Relaxed point defects in NaLi3Mg2Ge2Se8 (P1)

Each is one defect in a periodic cell, named by the atoms that it adds and removes. Nearby atoms may have rearranged, and its site needn't be the most stable one. Unless it was free, the lattice is the bulk crystal's, which may come from another functional.

One Se vacancy (Ge6Li9Mg6Na3Se23, charge +2), loosely relaxed in r2SCAN:
47
Lattice="-0.0198 7.4728 6.7323 -8.0862 0.0398 6.7334 8.1405 -7.398 6.7293" pbc="T T T"
Li 2.116 -1.679 3.334
Se -0.067 3.01 5.613
Se 4.113 -4.934 5.755
Se 2.107 -1.377 5.816
Se -3.946 2.516 5.815
Se -1.774 -1.047 5.994
Na 1.841 1.25 6.583
Li -1.836 1.486 6.618
Mg 4.288 -2.572 6.682
Ge 0.12 -2.315 6.69
Ge 0.064 5.079 6.695
Li 6.078 -6.044 6.795
Na -6.291 1.409 6.755
Se 0.257 -2.148 9.055
Se -0.031 5.061 9.062
Se -4.014 4.806 9.238
Se -3.805 -2.583 9.346
Se -1.894 1.392 9.253
Se 2.369 1.385 9.339
Se 5.898 -6.117 9.354
Se 4.413 -2.758 9.356
Se 2.027 -6.078 9.626
Li 2.386 -1.154 10.027
Mg 0.311 2.723 10.049
Mg 6.88 -3.859 10.105
Li 6.282 -0.808 10.099
Li -1.973 6.331 10.145
Ge 3.992 -4.98 10.191
Mg 0.063 -4.45 10.171
Li -1.827 -1.16 10.179
Ge 4.218 2.629 10.151
Ge -3.193 2.967 10.273
Se -3.931 2.608 12.394
Se 2.077 -1.245 12.583
Se -0.186 2.989 12.565
Se -0.209 -4.354 12.734
Se 6.352 -1.028 12.672
Se -1.825 -0.946 12.726
Se -6.012 6.217 12.849
Mg 4.258 -2.456 13.304
Ge 0.084 -2.155 13.465
Na 1.835 1.347 13.548
Mg -3.834 4.978 13.51
Li -1.971 1.472 13.559
Se 0.204 -1.987 15.817
Se -1.943 1.587 16.071
Li 2.227 -1.134 17.065

One Se vacancy (Ge6Li9Mg6Na3Se23, charge -2), loosely relaxed in r2SCAN:
47
Lattice="-0.0198 7.4728 6.7323 -8.0862 0.0398 6.7334 8.1405 -7.398 6.7293" pbc="T T T"
Li 2.205 -1.204 3.528
Mg 0.012 2.767 3.524
Se 4.226 -5.015 5.729
Se -3.861 2.676 5.74
Se 2.032 -1.454 6
Se -1.733 -1.09 5.994
Se -0.001 3.002 6.193
Ge 0.038 -2.758 6.747
Mg 4.146 -2.699 6.685
Ge 0.037 5.33 6.734
Li 6.184 -5.954 6.844
Li -2.009 1.317 6.773
Na 2.207 1.183 6.854
Na -5.956 1.338 6.981
Mg -0.044 2.873 8.986
Se 0.038 5.417 9.101
Se 0.074 -2.22 9.159
Se 2.278 -5.85 9.285
Se 4.234 -2.485 9.315
Se -3.988 -2.381 9.312
Se -3.99 4.923 9.302
Se 6.136 -5.994 9.419
Se -2.146 1.479 9.385
Se 1.752 1.379 9.694
Se -5.95 1.452 9.785
Ge 4.2 2.534 9.912
Li -1.957 -1.132 10.049
Li 6.273 -1.024 10.012
Ge 4.201 -4.724 10.08
Mg 0.178 -4.549 10.107
Li 2.082 -1.128 10.082
Ge -3.975 2.731 10.229
Li -2.06 6.379 10.227
Se -6.086 6.274 12.533
Se 6.266 -0.955 12.649
Se -3.7 2.778 12.577
Se 0.076 -4.549 12.716
Se -1.834 -1.243 12.668
Se 1.979 -1.146 12.745
Na 1.562 1.759 12.919
Mg 4.165 -2.368 13.423
Ge 0.091 -2.35 13.512
Li -2.015 1.134 13.503
Mg -3.87 5.173 13.54
Se -1.441 1.295 15.847
Se 0.167 -2.293 15.894
Li 2.138 -0.902 16.654

One Se vacancy (Ge6Li9Mg6Na3Se23, charge +1, atomic moments summing to 0.6 μB), loosely relaxed in r2SCAN:
47
Lattice="-0.0198 7.4728 6.7323 -8.0862 0.0398 6.7334 8.1405 -7.398 6.7293" pbc="T T T"
Li 2.036 -1.814 3.407
Se -0.071 3.082 5.584
Se 4.181 -4.92 5.728
Se -3.921 2.558 5.803
Se 2.039 -1.371 5.853
Se -1.832 -1.14 5.945
Na 1.862 1.311 6.499
Li -1.818 1.46 6.625
Mg 4.24 -2.556 6.651
Ge 0.058 -2.397 6.663
Ge 0.035 5.14 6.696
Li 6.145 -6 6.806
Na -6.044 1.528 7.298
Se 0.209 -2.243 9.035
Se -0.111 5.017 9.057
Se -1.908 1.366 9.201
Se -4.242 4.704 9.197
Se 4.411 -2.75 9.321
Se -3.854 -2.568 9.346
Se 2.406 1.374 9.29
Se 5.943 -6.096 9.373
Se 2.076 -6.089 9.604
Li 2.336 -1.177 9.922
Mg 0.25 2.597 9.941
Li -2.196 6.244 10.011
Mg 6.894 -3.805 10.077
Li -1.834 -1.078 10.093
Li 6.198 -0.771 10.131
Ge 4.239 2.637 10.113
Ge 4.02 -4.969 10.198
Mg 0.111 -4.513 10.248
Ge -2.761 3.266 10.421
Se -3.924 2.601 12.383
Se 2.036 -1.263 12.49
Se -0.092 2.893 12.524
Se -1.84 -1.003 12.67
Se 6.298 -0.989 12.692
Se -0.019 -4.433 12.84
Se -6.057 6.349 12.922
Mg 4.205 -2.42 13.392
Ge 0.074 -2.168 13.45
Na 1.938 1.296 13.547
Li -1.99 1.483 13.517
Mg -3.926 4.904 13.495
Se 0.154 -1.871 15.802
Se -1.91 1.606 16.055
Li 2.25 -1.14 17.105

One Na vacancy (Ge6Li9Mg6Na2Se24, charge -1), relaxed in r2SCAN:
47
Lattice="-0.0198 7.4728 6.7323 -8.0862 0.0398 6.7334 8.1405 -7.398 6.7293" pbc="T T T"
Li 2.161 -1.096 3.278
Mg 0.108 2.804 3.262
Se 4.361 -4.814 5.736
Se -4.121 2.419 5.792
Se 2.021 -1.33 5.892
Se -0.129 2.99 5.861
Se -1.811 -1.039 5.988
Mg 4.203 -2.491 6.745
Ge 0.042 -2.326 6.747
Na 1.934 1.333 6.712
Ge 0.04 5.188 6.693
Li 6.323 -6.031 6.76
Li -2.014 1.492 6.764
Se 0.102 -2.248 9.12
Se 0.072 5.226 9.079
Se 4.197 -2.594 9.338
Se -3.929 -2.547 9.268
Se -5.843 1.484 9.341
Se -3.948 4.882 9.311
Se 2.258 -5.99 9.394
Se 6.092 -5.988 9.352
Se -2.036 1.466 9.357
Se 2.232 1.454 9.542
Li 2.199 -1.166 10.068
Li -1.954 -1.08 10.092
Li 6.146 -1.09 10.133
Ge -3.971 2.658 10.128
Ge 4.196 2.683 10.122
Mg 0.062 2.872 10.057
Li -1.972 6.357 10.1
Ge 4.181 -4.827 10.194
Mg 0.16 -4.634 10.183
Se -3.918 2.7 12.492
Se 2.05 -1.292 12.614
Se -0.097 2.966 12.638
Se -1.791 -1.07 12.695
Se 6.21 -1.064 12.724
Se -6.164 6.435 12.715
Se 0.199 -4.555 12.768
Na 2.065 1.37 13.335
Mg 4.169 -2.597 13.428
Mg -4.028 5.096 13.382
Ge 0.101 -2.339 13.463
Li -1.958 1.452 13.491
Se 0.12 -2.143 15.833
Se -2.006 1.505 16.069
Li 2.198 -1.058 16.869

One Li vacancy (Ge6Li8Mg6Na3Se24, charge -1), relaxed in r2SCAN:
47
Lattice="-0.0198 7.4728 6.7323 -8.0862 0.0398 6.7334 8.1405 -7.398 6.7293" pbc="T T T"
Li 2.189 -1.159 3.344
Mg -0.022 2.836 3.443
Se 4.24 -4.827 5.728
Se -3.721 2.468 5.73
Se 2.056 -1.345 5.896
Se -1.751 -1 6.012
Se -0.252 3.007 6.002
Na 1.837 1.326 6.641
Mg 4.23 -2.488 6.718
Ge 0.052 -2.342 6.691
Ge 0.067 5.174 6.726
Li 6.187 -6.014 6.751
Na -6 1.405 6.815
Se 0.108 -2.245 9.075
Se 0.086 5.284 9.106
Se 6.069 -5.969 9.284
Se -3.91 -2.552 9.29
Se 4.182 -2.573 9.312
Se -2.143 1.473 9.276
Se -3.946 4.861 9.326
Se 2.214 -5.987 9.47
Se 2.172 1.46 9.49
Se -5.958 1.477 9.626
Mg -0.036 2.863 9.983
Mg 0.081 -4.602 10.066
Li 2.182 -1.147 10.05
Li 6.138 -1.087 10.126
Li -1.926 -1.027 10.051
Ge 4.13 2.666 10.11
Ge 4.174 -4.802 10.157
Ge -3.953 2.648 10.196
Li -1.973 6.39 10.151
Se 2.113 -1.371 12.628
Se -3.933 2.662 12.555
Se -0.095 2.94 12.589
Se -6.053 6.248 12.635
Se -0.024 -4.498 12.654
Se -1.755 -1.033 12.686
Se 6.294 -0.985 12.71
Mg 4.317 -2.59 13.445
Na 2.001 1.306 13.386
Mg -3.857 5.053 13.413
Ge 0.109 -2.306 13.465
Li -1.951 1.47 13.487
Se 0.118 -2.163 15.835
Se -2.063 1.485 16.056
Li 2.217 -1.089 16.8

One Mg vacancy (Ge6Li9Mg5Na3Se24, charge -2), relaxed in r2SCAN:
47
Lattice="-0.0198 7.4728 6.7323 -8.0862 0.0398 6.7334 8.1405 -7.398 6.7293" pbc="T T T"
Li 2.285 -1.229 3.355
Se 4.168 -4.836 5.681
Se -0.204 3.148 5.679
Se -4.022 2.54 5.814
Se 2.059 -1.293 5.945
Se -1.757 -1.014 5.976
Na 1.917 1.506 6.233
Mg 4.234 -2.503 6.727
Ge 0.086 -2.315 6.733
Li -1.871 1.589 6.712
Ge 0.015 5.153 6.732
Li 6.099 -5.951 6.879
Na -6.282 1.456 7.067
Se 0.103 -2.238 9.102
Se 0.104 5.306 9.131
Se 4.153 -2.659 9.317
Se -3.843 -2.579 9.272
Se -1.883 1.483 9.316
Se 2.23 1.485 9.286
Se -3.929 4.814 9.296
Se 5.921 -6.09 9.381
Se 2.098 -6.044 9.574
Se -5.71 1.329 9.767
Li 2.206 -1.123 9.983
Mg 0.16 2.913 10.029
Mg 0.033 -4.608 10.108
Li 6.216 -1.277 10.148
Li -1.916 -1.022 10.091
Ge 4.166 2.622 10.057
Li -2.029 6.34 10.096
Ge 4.118 -4.907 10.168
Ge -3.831 2.596 10.16
Se 2.049 -1.287 12.539
Se -3.725 2.752 12.526
Se -0.155 -4.41 12.638
Se 0.002 2.968 12.626
Se -1.83 -0.982 12.68
Se -6.104 6.326 12.695
Se 6.263 -0.928 12.753
Mg 4.233 -2.464 13.417
Mg -3.931 5.109 13.404
Ge 0.069 -2.227 13.508
Na 2.034 1.287 13.538
Li -1.869 1.461 13.526
Se 0.127 -2.297 15.794
Se -2.034 1.407 16.08
Li 2.134 -1.208 16.823

One Mg vacancy (Ge6Li9Mg5Na3Se24, charge -1, atomic moments summing to 0.6 μB), relaxed in r2SCAN:
47
Lattice="-0.0198 7.4728 6.7323 -8.0862 0.0398 6.7334 8.1405 -7.398 6.7293" pbc="T T T"
Li 2.214 -1.158 3.32
Se -0.572 3.169 5.633
Se 4.193 -4.858 5.691
Se -3.628 2.751 5.777
Se 2 -1.297 5.908
Se -1.828 -1.132 5.974
Na 1.726 1.496 6.081
Mg 4.204 -2.496 6.661
Ge 0.069 -2.364 6.74
Na -5.99 1.352 6.812
Ge -0.117 5.188 6.771
Li 6.214 -5.855 6.857
Li -1.849 1.268 6.889
Se 0.111 -2.242 9.104
Se 0.05 5.249 9.139
Se 2.224 1.493 9.242
Se -3.895 -2.564 9.303
Se 4.165 -2.597 9.262
Se -3.906 4.825 9.341
Se 6.044 -6.035 9.363
Se -1.908 1.437 9.389
Se -5.803 1.411 9.617
Se 2.219 -6.018 9.779
Li 2.198 -1.08 9.981
Ge 4.254 -4.816 10.093
Li 6.193 -1.16 10.11
Li -1.929 -1.086 10.099
Ge -3.883 2.573 10.145
Ge 4.15 2.625 10.061
Mg 0.161 2.855 10.084
Li -2.028 6.381 10.097
Mg 0.056 -4.587 10.154
Se -3.824 2.607 12.515
Se 2.039 -1.212 12.552
Se -6.163 6.096 12.646
Se 0.028 -4.415 12.698
Se -1.821 -1.03 12.659
Se 0.001 2.91 12.673
Se 6.234 -0.832 12.754
Mg -3.96 4.948 13.448
Mg 4.184 -2.284 13.501
Ge 0.084 -2.207 13.528
Li -1.896 1.408 13.514
Na 2.066 1.318 13.703
Se 0.124 -2.172 15.814
Se -2.018 1.461 16.075
Li 2.171 -1.226 16.802

One Ge vacancy (Ge5Li9Mg6Na3Se24, charge -4), loosely relaxed in r2SCAN:
47
Lattice="-0.0198 7.4728 6.7323 -8.0862 0.0398 6.7334 8.1405 -7.398 6.7293" pbc="T T T"
Mg 0.204 2.974 3.235
Li 2.064 -1.192 3.327
Se -0.131 3.073 5.746
Se -3.862 2.858 5.78
Se 4.472 -4.687 5.87
Se -1.957 -1.301 5.866
Se 1.915 -1.315 5.936
Li -1.877 1.362 6.608
Ge -0.046 -2.414 6.701
Ge 0.072 5.16 6.735
Mg 4.161 -2.324 6.753
Na -5.88 1.32 6.8
Li 6.463 -5.93 6.95
Na 1.634 1.324 7.031
Se -1.067 0.882 8.858
Se 0.094 -2.466 9.075
Se 0.037 5.065 9.09
Se -3.865 -2.541 9.283
Se 4.068 -2.396 9.346
Se -6.743 1.017 9.28
Se -3.93 5.002 9.273
Se 6.072 -5.748 9.421
Se 2.24 -5.983 9.547
Se 2.28 1.568 9.772
Li -2.019 6.407 9.898
Li -1.843 -1.094 10.026
Li 1.919 -0.973 9.978
Mg 0.114 -4.719 10.144
Mg -0.107 2.74 10.079
Ge 4.145 -4.652 10.164
Li 6.105 -1.091 10.181
Ge 4.256 2.73 10.224
Se 2.021 -1.112 12.548
Se -4.105 2.183 12.573
Se -5.998 6.121 12.639
Se 0.132 -4.363 12.687
Se -1.82 -0.941 12.675
Se 6.387 -0.857 12.722
Se -0.186 2.849 12.67
Mg -3.986 4.496 13.293
Ge 0.087 -2.138 13.425
Na 2.121 1.537 13.401
Mg 4.225 -2.185 13.599
Li -2.128 1.485 13.649
Se 0.116 -1.972 15.795
Se -1.988 1.431 16.202
Li 2.362 -1.096 16.756

One Ge vacancy (Ge5Li9Mg6Na3Se24, charge -3, atomic moments summing to 0.6 μB), relaxed in r2SCAN:
47
Lattice="-0.0198 7.4728 6.7323 -8.0862 0.0398 6.7334 8.1405 -7.398 6.7293" pbc="T T T"
Li 2.226 -1.163 3.387
Mg 0.212 2.895 3.365
Se 4.402 -4.734 5.746
Se -3.903 2.792 5.788
Se -1.943 -1.232 5.9
Se -0.221 3.188 5.86
Se 1.891 -1.405 5.968
Ge -0.087 -2.462 6.737
Li -1.941 1.381 6.728
Ge 0.027 5.313 6.725
Mg 4.142 -2.434 6.75
Li 6.284 -5.884 6.879
Na 1.449 1.224 6.986
Na -5.785 1.391 7.264
Se -1.037 0.928 8.939
Se -3.858 -2.57 9.113
Se 0.1 -2.531 9.106
Se 0.091 5.354 9.092
Se 4.117 -2.455 9.336
Se -3.895 4.902 9.333
Se 2.345 -5.981 9.399
Se 6.135 -5.817 9.421
Se 2.23 1.594 9.663
Li -1.843 -1.142 9.975
Li 1.951 -1 9.967
Se -5.913 1.393 10.027
Mg -0.087 2.928 9.964
Li -2.086 6.403 9.964
Ge 4.245 2.715 10.088
Mg 0.15 -4.825 10.158
Ge 4.191 -4.682 10.179
Li 6.136 -1.084 10.15
Se -4.315 2.216 12.471
Se 2.004 -1.203 12.551
Se -1.827 -1.097 12.634
Se -0.32 2.869 12.552
Se -6.075 6.338 12.622
Se 6.287 -0.808 12.714
Se 0.172 -4.52 12.763
Mg -4.063 4.642 13.061
Na 2.012 1.511 13.216
Ge 0.093 -2.256 13.442
Li -2.201 1.39 13.434
Mg 4.213 -2.234 13.642
Se 0.137 -2.073 15.806
Se -1.996 1.413 16.047
Li 2.382 -1.092 16.697

One interstitial Se atom (Ge6Li9Mg6Na3Se25, charge -2), relaxed in r2SCAN:
49
Lattice="-0.0198 7.4728 6.7323 -8.0862 0.0398 6.7334 8.1405 -7.398 6.7293" pbc="T T T"
Mg 0.19 2.43 3.423
Li 2.06 -1.133 3.505
Se -3.607 2.637 5.788
Se 4.05 -4.724 5.913
Se 1.991 -1.083 6.042
Se -1.883 -0.962 6.048
Se 0.146 2.917 6.003
Na -5.972 1.435 6.529
Li 6.103 -6.006 6.732
Ge 0.062 5.192 6.65
Mg 4.17 -2.389 6.826
Ge 0.023 -2.196 6.783
Li -1.755 1.477 6.85
Na 2.25 1.47 7.145
Se 0.002 5.375 9.033
Se 0.043 -2.286 9.131
Se 6.22 -6.091 9.317
Se -4.19 -2.455 9.318
Se -4.013 4.882 9.324
Se 2.548 -5.745 9.438
Se 4.453 -2.36 9.378
Se -5.743 1.301 9.412
Se -2.037 1.469 9.371
Mg 0.007 -4.843 9.767
Se 1.855 1.452 9.868
Li 2.208 -1.259 10.033
Li -2.059 -1.185 10.047
Mg -0.116 3.038 10.045
Ge 4.459 -4.651 10.132
Ge -3.939 2.654 10.142
Li -2.092 6.37 10.174
Ge 3.838 2.768 10.285
Se -0.121 -4.685 12.387
Se 2.046 -1.523 12.547
Se -3.751 2.639 12.49
Se -6.089 6.213 12.457
Se -1.792 -1.194 12.593
Se 6.317 -1.035 12.564
Se -0.1 3.178 12.582
Na 1.835 1.219 13.251
Ge 0.054 -2.554 13.357
Mg 4.273 -2.456 13.452
Mg -3.989 5.009 13.452
Li -1.697 1.3 13.605
Se 0.061 0.441 15.239
Se 0.194 -2.755 15.702
Se -2.514 1.625 16.088
Li 1.867 -0.907 16.474
Li -1.517 -0.948 16.627

One interstitial Se atom (Ge6Li9Mg6Na3Se25, charge -1, atomic moments summing to 0.6 μB), relaxed in r2SCAN:
49
Lattice="-0.0198 7.4728 6.7323 -8.0862 0.0398 6.7334 8.1405 -7.398 6.7293" pbc="T T T"
Li 2.049 -1.081 3.452
Mg 0.189 2.586 3.467
Se -3.611 2.658 5.752
Se 4.092 -4.733 5.879
Se 1.963 -1.147 5.994
Se -1.875 -1.031 6.031
Se 0.125 2.94 6.019
Na -5.938 1.435 6.528
Ge 0.043 5.19 6.721
Li 6.101 -6.005 6.765
Mg 4.159 -2.386 6.76
Ge 0.022 -2.265 6.784
Li -1.762 1.434 6.79
Na 2.218 1.414 7.052
Se 0.05 -2.312 9.134
Se -0.014 5.349 9.095
Se 6.235 -5.982 9.325
Se -4.176 -2.443 9.309
Se 4.376 -2.339 9.326
Se -2.037 1.494 9.327
Se -4.02 4.899 9.34
Se 2.553 -5.797 9.449
Se -5.796 1.403 9.405
Mg 0.057 -4.843 9.834
Se 1.95 1.469 9.8
Li 2.174 -1.209 9.985
Li -2.047 -1.138 9.961
Ge 4.433 -4.594 10.115
Li 6.342 -0.885 10.054
Ge -3.927 2.664 10.143
Mg -0.079 2.989 10.106
Li -2.09 6.43 10.153
Ge 3.896 2.8 10.258
Se -0.11 -4.713 12.421
Se 2.043 -1.537 12.487
Se -1.804 -1.174 12.514
Se -3.735 2.606 12.485
Se -6.103 6.208 12.532
Se 6.292 -1.02 12.651
Se -0.063 3.059 12.667
Ge 0.031 -2.53 13.23
Na 1.926 1.158 13.301
Mg -3.985 4.97 13.445
Mg 4.248 -2.463 13.477
Li -1.717 1.232 13.6
Se 0.111 0.198 15.339
Se 0.07 -2.583 15.611
Se -2.434 1.637 16.077
Li 2.009 -0.987 16.638

One interstitial Mg atom (Ge6Li9Mg7Na3Se24, charge +2), relaxed in r2SCAN:
49
Lattice="-0.0198 7.4728 6.7323 -8.0862 0.0398 6.7334 8.1405 -7.398 6.7293" pbc="T T T"
Li 2.225 -1.127 3.435
Mg 0.068 2.86 3.427
Se -4.017 2.377 5.712
Se 4.057 -4.789 5.862
Se 2.097 -1.377 6.032
Se -1.903 -0.886 5.98
Se -0.125 2.994 5.994
Mg 4.874 -2.499 6.599
Ge -0.079 -2.109 6.702
Na 2.02 1.361 6.713
Ge 0.04 5.198 6.744
Li 5.991 -6.154 6.828
Na -6.363 1.425 6.893
Li -1.963 1.532 6.881
Mg 2.182 -3.685 7.566
Se 4.195 -2.645 9.146
Se 0.19 -2.228 9.077
Se 0.108 5.363 9.116
Se 2.198 -5.817 9.197
Se 6.128 -6.001 9.344
Se -3.946 4.876 9.321
Se -3.859 -2.498 9.399
Se -2.067 1.521 9.421
Se 2.102 1.517 9.606
Se -5.894 1.472 9.669
Li 2.275 -1.064 9.964
Ge 4.231 -4.863 10.116
Mg -0.027 -4.603 10.143
Li 6.145 -1.082 10.104
Li -1.858 -0.992 10.119
Mg -0.021 2.995 10.071
Li -2.004 6.368 10.097
Ge -3.955 2.709 10.246
Ge 4.061 2.718 10.182
Se 2.236 -1.657 12.464
Se -3.839 2.776 12.59
Se -6.136 6.312 12.601
Se -0.365 -4.413 12.672
Se 6.244 -1.07 12.681
Se -1.465 -0.767 12.665
Se -0.059 3.105 12.74
Na 1.793 0.977 12.778
Mg 4.374 -2.682 13.49
Ge 0.217 -2.283 13.461
Mg -4.021 5.128 13.505
Li -1.933 1.608 13.648
Se 0.137 -2.139 15.814
Se -2.156 1.49 16.19
Li 2.205 -1.068 16.76

One interstitial Mg atom (Ge6Li9Mg7Na3Se24, charge +1, atomic moments summing to 0.6 μB), relaxed in r2SCAN:
49
Lattice="-0.0198 7.4728 6.7323 -8.0862 0.0398 6.7334 8.1405 -7.398 6.7293" pbc="T T T"
Mg 0.06 2.86 3.438
Li 2.252 -1.16 3.515
Se -4.051 2.45 5.684
Se 4.131 -4.758 5.87
Se -2.21 -0.854 5.957
Se -0.159 2.963 6.016
Se 2.358 -1.335 6.058
Mg 4.723 -2.335 6.491
Ge -0.133 -1.965 6.616
Na 2.013 1.335 6.732
Li 6.051 -6.105 6.823
Li -2.047 1.505 6.842
Ge 0.002 5.174 6.772
Na -6.274 1.32 6.922
Mg 2.13 -3.586 7.552
Se 4.199 -2.624 9.124
Se 0.19 -2.247 9.082
Se 0.086 5.349 9.148
Se 2.213 -5.799 9.164
Se 6.132 -5.988 9.345
Se -3.966 4.847 9.332
Se -3.874 -2.532 9.387
Se -2.068 1.511 9.402
Se 2.118 1.496 9.622
Se -5.906 1.453 9.698
Li 2.248 -1.111 9.999
Ge 4.229 -4.822 10.088
Mg -0.005 -4.584 10.139
Li 6.138 -1.092 10.104
Li -1.832 -1.029 10.064
Mg -0.016 2.971 10.122
Li -2.058 6.379 10.139
Ge 4.082 2.696 10.203
Ge -3.951 2.678 10.261
Se 2.254 -1.574 12.532
Se -1.416 -0.815 12.618
Se -3.816 2.701 12.603
Se -6.169 6.228 12.593
Se -0.214 -4.487 12.686
Se 6.231 -1.058 12.701
Se -0.032 3.129 12.737
Na 1.822 1.06 12.764
Mg 4.356 -2.654 13.501
Ge 0.234 -2.318 13.452
Mg -4.075 5.047 13.513
Li -1.852 1.574 13.62
Se 0.139 -2.151 15.814
Se -2.129 1.479 16.182
Li 2.199 -1.039 16.74

One interstitial Ge atom (Ge7Li9Mg6Na3Se24, charge +2), loosely relaxed in r2SCAN:
49
Lattice="-0.0198 7.4728 6.7323 -8.0862 0.0398 6.7334 8.1405 -7.398 6.7293" pbc="T T T"
Li 2.224 -1.139 3.396
Mg 0.059 2.871 3.423
Se -4.002 2.401 5.721
Se 4.118 -4.724 5.82
Se 2.069 -1.306 5.992
Se -1.914 -0.894 5.97
Se -0.138 3.017 5.991
Mg 4.634 -2.325 6.585
Ge -0.092 -2.118 6.688
Na 2.014 1.417 6.709
Li 6.02 -6.102 6.843
Ge 0.029 5.214 6.756
Na -6.308 1.409 6.931
Li -1.954 1.527 6.865
Ge 2.185 -3.722 7.588
Se 0.168 -2.238 9.076
Se 0.103 5.355 9.125
Se 4.248 -2.608 9.21
Se 2.21 -5.902 9.27
Se -3.938 4.865 9.318
Se 6.131 -5.996 9.355
Se -3.868 -2.502 9.355
Se -2.065 1.506 9.405
Se 2.117 1.5 9.596
Se -5.896 1.47 9.706
Li 2.267 -1.083 9.985
Mg -0.006 2.972 10.036
Ge 4.239 -4.852 10.128
Mg -0.018 -4.629 10.148
Li -1.889 -0.997 10.093
Ge 4.072 2.716 10.137
Li -2.007 6.374 10.093
Li 6.198 -1.061 10.161
Ge -3.943 2.7 10.242
Se 2.199 -1.638 12.467
Se -1.504 -0.819 12.637
Se -3.801 2.764 12.585
Se -6.144 6.314 12.604
Se -0.284 -4.481 12.676
Se 6.235 -1.034 12.72
Se -0.077 3.088 12.704
Na 1.867 0.998 12.886
Ge 0.182 -2.322 13.445
Mg 4.346 -2.653 13.479
Mg -4.03 5.117 13.475
Li -1.919 1.546 13.629
Se 0.135 -2.142 15.799
Se -2.146 1.475 16.164
Li 2.211 -1.143 16.781

One interstitial Ge atom (Ge7Li9Mg6Na3Se24, charge +1, atomic moments summing to 0.6 μB), loosely relaxed in r2SCAN:
49
Lattice="-0.0198 7.4728 6.7323 -8.0862 0.0398 6.7334 8.1405 -7.398 6.7293" pbc="T T T"
Li 2.222 -1.13 3.432
Mg 0.066 2.848 3.441
Se -3.985 2.4 5.741
Se 4.084 -4.675 5.939
Se 2.07 -1.267 6.036
Se -1.888 -0.892 5.956
Se -0.125 3.015 6.007
Mg 4.574 -2.281 6.676
Ge -0.073 -2.106 6.758
Na 2.035 1.44 6.794
Ge 0.025 5.225 6.751
Li 5.993 -6.065 6.876
Na -6.283 1.374 6.937
Li -1.944 1.51 6.874
Ge 2.232 -3.816 7.558
Se 0.064 -2.215 9.135
Se 0.103 5.374 9.121
Se 2.235 -5.91 9.274
Se 4.246 -2.562 9.299
Se -3.932 -2.428 9.293
Se -3.943 4.883 9.32
Se 6.142 -5.995 9.381
Se -2.058 1.54 9.419
Se 2.039 1.433 9.633
Se -5.893 1.474 9.71
Li 2.189 -1.117 9.963
Mg 0.021 2.978 10.031
Ge 4.248 -4.825 10.141
Mg -0.002 -4.643 10.106
Li -1.986 -0.986 10.051
Ge 4.129 2.695 10.109
Li -2.004 6.372 10.098
Li 6.248 -1.046 10.155
Ge -3.944 2.713 10.253
Se 2.175 -1.66 12.482
Se -6.16 6.302 12.546
Se -1.535 -0.874 12.612
Na 1.87 1.006 12.647
Se -3.785 2.78 12.594
Se -0.265 -4.533 12.656
Se 6.225 -1.028 12.727
Se -0.039 3.112 12.703
Ge 0.152 -2.364 13.429
Mg 4.333 -2.649 13.48
Mg -4.017 5.158 13.471
Li -1.856 1.524 13.584
Se 0.136 -2.195 15.787
Se -1.99 1.396 16.07
Li 2.187 -1.108 16.71

Se in place of one Na atom (Ge6Li9Mg6Na2Se25, charge +1), relaxed in r2SCAN:
48
Lattice="-0.0198 7.4728 6.7323 -8.0862 0.0398 6.7334 8.1405 -7.398 6.7293" pbc="T T T"
Li 2.14 -1.287 3.244
Mg 0.021 2.829 3.354
Se -3.784 2.685 5.624
Se 4.603 -4.705 5.713
Se 1.96 -1.257 5.833
Se -0.277 2.896 5.9
Se -1.879 -1.111 5.972
Mg 4.151 -2.388 6.628
Ge 0.031 -2.307 6.722
Ge -0.036 5.097 6.732
Li 6.349 -6.18 6.775
Na 1.85 1.348 6.846
Li -2.004 1.265 6.886
Se 0.12 -2.197 9.094
Se 0.011 5.164 9.103
Se 4.188 -2.581 9.22
Se 6.114 -6.032 9.301
Se -3.899 -2.576 9.262
Se 2.273 -6.055 9.404
Se -2.08 1.435 9.403
Se -3.981 4.856 9.399
Se -5.922 1.409 9.55
Se 2.251 1.453 9.661
Ge 4.191 -4.817 9.92
Mg 0.141 -4.634 9.853
Li 2.216 -1.152 10.038
Li -1.956 -1.108 10.077
Li 6.126 -1.105 10.141
Ge 4.245 2.669 10.116
Mg 0.043 2.833 10.142
Li -1.987 6.307 10.137
Ge -3.958 2.642 10.213
Se -3.96 2.583 12.548
Se 0.068 -4.417 12.61
Se 2.042 -1.228 12.602
Se 6.198 -1.078 12.716
Se -1.8 -0.968 12.659
Se -0.037 2.949 12.722
Se -6.212 6.24 12.701
Na 2.266 1.481 13.249
Mg -4.051 4.985 13.396
Ge 0.07 -2.13 13.485
Li -1.93 1.484 13.495
Se 2.197 -5.059 13.585
Mg 4.113 -2.425 13.558
Se 0.106 -2.146 15.837
Se -2.007 1.437 16.04
Li 2.174 -1.132 16.916

Se in place of one Na atom (Ge6Li9Mg6Na2Se25, charge -1), loosely relaxed in r2SCAN:
48
Lattice="-0.0198 7.4728 6.7323 -8.0862 0.0398 6.7334 8.1405 -7.398 6.7293" pbc="T T T"
Mg 0.205 2.868 3.243
Li 2.222 -1.083 3.288
Se -4.062 2.346 5.745
Se 4.216 -4.98 5.754
Se -0.022 2.94 5.847
Se 2.139 -1.435 5.903
Se -1.7 -1.005 6.08
Mg 4.382 -2.585 6.712
Na 1.977 1.214 6.682
Ge 0.064 5.125 6.698
Li 6.213 -6.343 6.776
Ge 0.141 -2.362 6.791
Li -1.938 1.518 6.783
Se 0.141 5.227 9.075
Se 0.183 -2.449 9.157
Se 2.445 -6.053 9.273
Se 6.25 -5.983 9.342
Se 4.298 -2.627 9.307
Se -5.767 1.528 9.34
Se -3.854 -2.576 9.365
Se -1.994 1.45 9.381
Se -3.84 4.885 9.359
Se 2.218 1.424 9.492
Li 2.241 -1.232 10.02
Mg 0.095 2.868 10.021
Ge 4.309 -4.859 10.145
Ge 4.19 2.612 10.141
Li -1.81 -1.131 10.159
Li 6.171 -1.094 10.156
Ge -3.899 2.668 10.182
Li -1.86 6.379 10.179
Mg 0.291 -4.926 10.272
Se -3.98 2.759 12.539
Se -0.783 -3.842 12.592
Se 2.198 -1.279 12.616
Se -0.198 2.997 12.576
Se 0.525 -5.847 12.722
Se 6.178 -1.273 12.703
Se -6.111 6.368 12.716
Se -1.814 -0.744 12.777
Na 1.869 1.37 13.274
Mg 4.203 -2.734 13.51
Mg -3.909 5.131 13.484
Ge 0.148 -1.923 13.557
Li -2.032 1.657 13.601
Se 0.237 -1.997 15.914
Se -2.007 1.446 16.098
Li 2.363 -1.011 16.892
